Relaxed crystal structures

Ag9AlS6 (P1), relaxed in r2SCAN:
{"group": "P1", "cell": {"a": 7.706, "b": 7.653, "c": 7.661, "alpha": 59.17, "beta": 59.29, "gamma": 59.47}, "sites": [["Ag", "1a", 0, 0, 0], ["Ag", "1a", 0.0409, 0.5417, 0.2891], ["Ag", "1a", 0.0156, 0.9469, 0.4994], ["Ag", "1a", -0.0397, 0.4622, 0.7285], ["Ag", "1a", 0.2572, 0.1721, 0.0219], ["Ag", "1a", 0.4985, 0.5232, 0.9798], ["Ag", "1a", 0.3839, 0.5429, 0.5473], ["Ag", "1a", 0.6576, 0.8262, 0.9453], ["Ag", "1a", 0.8025, 0.3699, 0.2205], ["Al", "1a", 0.4961, 0.0123, 0.4496], ["S", "1a", 0.1361, 0.144, 0.5786], ["S", "1a", 0.2686, 0.7735, 0.1964], ["S", "1a", 0.601, 0.1223, 0.0885], ["S", "1a", 0.6101, 0.1422, 0.5645], ["S", "1a", 0.6387, 0.6508, 0.5661], ["S", "1a", 1.0465, 0.5757, 0.9243]]}

CuAlS2 (I-42d), relaxed in LDA:
{"group": "I-42d", "cell": {"a": 5.201, "c": 10.382}, "sites": [["Cu", "4a", 0, 0, 0], ["Al", "4b", 0, 0, 0.5], ["S", "8d", 0.2498, 0.25, 0.125]]}

AgAl5S8 (P-4), relaxed in r2SCAN:
{"group": "P-4", "cell": {"a": 5.394, "c": 10.245}, "sites": [["Ag", "1a", 0, 0, 0], ["Al", "1b", 0, 0, 0.5], ["Al", "1c", 0.5, 0.5, 0], ["Al", "1d", 0.5, 0.5, 0.5], ["Al", "2g", 0, 0.5, 0.2368], ["S", "4h", 0.2548, 0.2408, 0.6236], ["S", "4h", 0.7249, 0.7356, 0.1394]]}
